Relaxed surfaces of La2MgPdO6 (P21/c)

Miller indices refer to the conventional cell with roughly a = 5.6 Å, b = 5.7 Å, c = 9.7 Å, beta = 125.1°. A slab's termination, or an adsorbate's site, needn't be the most stable one. Unless it was free, the lattice is the bulk crystal's, which may come from another functional.

A (010) slab (8 La, 4 Mg, 24 O and 4 Pd atoms), relaxed in r2SCAN+rVV10:
40
Lattice="5.5684 0 0 -0.0084 7.8616 0 0 0 26.4206" pbc="T T F"
O 3.596 0.074 8.102
O 3.805 3.783 8.062
La 2.913 5.925 8.909
Mg 5.381 0.075 9.031
O 0.389 1.972 9.006
Pd 5.492 3.898 9.064
O 5.293 5.896 9.111
La 2.825 1.921 9.186
O 1.616 4.206 10.145
O 1.57 7.551 10.243
O 4.524 3.687 10.703
O 4.42 0.307 10.751
La 0.113 5.926 11.608
Pd 2.804 0.007 11.833
O 2.412 1.95 11.752
Mg 2.777 3.928 11.793
O 3.223 5.916 11.839
La 0.038 1.937 12.04
O 1.19 4.24 13.003
O 1.228 7.552 13.034
O 3.978 0.31 13.418
O 4.016 3.622 13.387
La 2.818 5.868 14.38
O 0.443 1.985 14.582
Pd 0.016 3.938 14.588
Mg 5.557 7.858 14.628
O 5.192 5.881 14.668
La 2.901 1.995 14.813
O 1.631 4.238 15.669
O 1.736 7.618 15.717
O 4.358 3.62 16.177
O 4.404 0.275 16.276
La 0.037 5.851 17.234
O 2.513 1.965 17.309
Mg 2.592 4.006 17.39
O 3.169 5.903 17.414
Pd 2.704 7.829 17.357
La 0.133 1.994 17.512
O 0.808 4.005 18.318
O 1.016 7.714 18.359

A (10-1) slab (8 La, 4 Mg, 24 O and 4 Pd atoms), relaxed in r2SCAN+rVV10:
40
Lattice="5.5781 0 0 0 7.8616 0 0 0 26.4094" pbc="T T F"
O 1.765 4.024 8.062
O 1.979 7.738 8.104
O 0.023 1.949 8.721
La 2.575 1.899 9.003
La 2.836 5.893 9.013
Mg 0.191 7.843 9.049
Pd 0.072 3.875 9.056
O 5.452 5.884 9.311
O 3.95 3.638 10.146
O 4.01 0.289 10.269
O 1.043 3.707 10.704
O 1.156 0.304 10.756
O 2.659 5.923 11.387
La 5.293 1.946 11.764
Mg 2.786 3.944 11.804
La 0.115 5.934 11.818
Pd 2.767 7.856 11.839
O 2.821 1.954 12.233
O 4.372 4.276 12.999
O 4.341 7.536 13.022
O 1.552 4.265 13.387
O 1.583 7.525 13.41
O 0.032 1.985 14.177
La 2.504 1.993 14.646
Pd 5.556 3.946 14.57
La 2.904 5.867 14.592
Mg 5.575 7.857 14.606
O 5.448 5.879 15.022
O 3.832 0.232 15.706
O 3.945 3.636 15.653
O 1.221 3.651 16.14
O 1.161 0.301 16.263
O 2.663 5.918 17.099
Pd 2.861 0.065 17.353
La 5.364 2.041 17.407
Mg 2.98 3.958 17.361
La 0.047 5.908 17.396
O 2.812 1.99 17.688
O 4.768 4.063 18.305
O 4.554 7.777 18.347

A (001) slab (8 La, 4 Mg, 24 O and 4 Pd atoms), relaxed in r2SCAN+rVV10:
40
Lattice="5.5684 0 0 0 5.5781 0 0 0 31.3619" pbc="T T F"
O 5.052 0.105 7.802
La 2.848 0.006 8.203
O 1.403 4.201 9.437
O 1.529 1.297 9.559
Pd 5.561 0.027 9.707
Mg 2.712 2.827 9.94
O 4.028 4.332 10.002
O 4.152 1.419 10.075
La 5.489 2.931 11.611
O 0.404 5.454 11.709
La 2.772 0.142 11.814
O 2.311 2.72 11.828
O 4.382 1.598 13.33
O 3.983 4.32 13.357
Pd 2.805 2.765 13.736
Mg 0.002 5.539 13.695
O 1.639 1.166 14.054
O 1.25 3.964 14.079
La 0.065 2.555 15.638
O 5.113 0.046 15.684
O 3.26 2.835 15.677
La 2.741 5.344 15.724
O 1.555 1.175 17.283
O 1.166 3.955 17.308
Pd 0.001 5.554 17.625
Mg 2.803 2.749 17.667
O 4.391 1.531 18.004
O 3.992 4.387 18.032
La 0.033 2.931 19.548
O 0.494 5.509 19.533
O 2.401 2.665 19.653
La 2.885 0.142 19.75
O 4.221 4.209 21.287
Mg 0.094 0.038 21.422
O 4.346 1.543 21.36
Pd 2.813 2.816 21.655
O 1.276 4.086 21.802
O 1.402 1.412 21.925
La 5.525 2.795 23.159
O 3.321 2.894 23.56

A (111) slab (24 La, 12 Mg, 72 O and 12 Pd atoms), relaxed in r2SCAN+rVV10 with the first 48 atoms held:
120
Lattice="7.8817 0 0 -0.0196 11.128 0 0 0 32.0193" pbc="T T F"
O 3.661 3.922 12.975
O 0.247 7.198 12.981
O 4.221 9.487 12.973
O 0.373 1.552 13.063
O 3.57 6.73 13.388
O 3.696 1.084 13.47
O 0.283 4.36 13.476
O 7.584 9.923 13.478
O 5.939 2.716 14.178
La 1.808 0.043 14.538
La 5.809 0.086 14.497
Pd 0.005 2.746 14.618
Mg 3.946 2.746 14.618
O 5.929 7.877 14.581
Pd -0.005 8.31 14.618
Mg 3.936 8.31 14.618
La 2.083 5.406 14.738
La 6.083 5.45 14.697
O 1.943 8.744 14.654
O 1.952 2.777 15.057
O 7.609 1.132 15.759
O 4.195 4.409 15.765
O 0.287 6.697 15.757
O 4.301 9.891 15.847
O 7.518 3.941 16.172
O 4.23 1.571 16.26
O 3.65 7.134 16.262
O 7.624 9.423 16.254
O 1.986 11.055 16.962
La 1.855 8.425 17.281
La 5.736 8.382 17.322
O 1.995 5.088 17.365
Mg 0.002 5.521 17.402
Pd 3.943 5.521 17.402
O 5.891 5.955 17.438
Mg -0.008 11.085 17.402
Pd 3.933 11.085 17.402
La 6.031 2.617 17.523
La 2.149 2.66 17.481
O 5.88 11.116 17.841
O 0.261 1.62 18.549
O 4.235 3.908 18.542
O 3.655 9.471 18.543
O 0.367 7.102 18.631
O 3.584 1.152 18.956
O 7.598 4.345 19.046
O 3.69 6.634 19.038
O 0.277 9.91 19.044
O 7.767 4.609 8.02
O 3.906 0.766 8.144
O 3.84 6.407 8.101
O 0.045 10.187 8.094
O 5.926 8.318 8.72
O 5.941 2.546 9.008
Mg 3.918 2.556 9.022
La 1.925 5.614 8.996
La 5.839 5.657 8.97
La 5.94 0.022 9.051
Pd 0.005 2.949 9.067
Mg 3.969 8.16 9.073
Pd 7.833 8.505 9.086
O 1.999 3.197 9.165
La 2.074 11.007 9.171
O 1.976 8.477 9.334
O 0.241 1.213 10.121
O 7.699 6.746 10.121
O 4.204 9.91 10.227
O 4.295 4.323 10.259
O 7.645 3.869 10.732
O 3.703 1.618 10.782
O 4.153 7.182 10.789
O 7.704 9.401 10.775
O 1.994 5.496 11.407
La 1.888 2.868 11.731
Mg 0.01 0.033 11.8
O 5.909 0.378 11.836
La 5.702 2.827 11.753
Pd 3.932 5.532 11.837
Mg 0.018 5.589 11.824
O 1.987 10.711 11.802
Pd 3.939 11.09 11.837
La 2.11 8.276 11.87
La 5.985 8.203 11.959
O 5.898 5.575 12.236
O 5.922 8.256 19.783
La 1.828 5.556 20.15
La 5.834 5.628 20.06
O 5.93 2.326 20.184
Pd -0.001 2.742 20.182
Mg 3.947 2.671 20.219
O 1.951 3.12 20.217
Mg 3.919 8.242 20.195
Pd 0.006 8.3 20.182
La 2.05 10.964 20.289
La 6.117 11.005 20.266
O 1.944 8.335 20.612
O 0.254 1.086 21.237
O 4.116 4.431 21.244
O 7.666 6.65 21.23
O 4.174 9.962 21.288
O 7.615 3.922 21.792
O 7.524 9.509 21.761
O 3.717 1.491 21.898
O 4.121 7.086 21.898
O 1.962 5.355 22.685
La 1.863 2.824 22.848
Pd 3.987 5.326 22.934
Mg 7.851 5.672 22.946
O 1.939 10.634 22.854
Mg 0.04 0.147 22.997
O 5.898 0.158 23.012
La 5.899 2.682 22.968
La 2.013 8.217 23.024
La 5.98 8.175 23.049
Pd 3.933 10.883 22.952
O 5.893 5.513 23.299
O 0.051 1.938 23.875
O 3.893 3.644 23.926
O 0.098 7.424 23.919
O 4.052 9.223 24
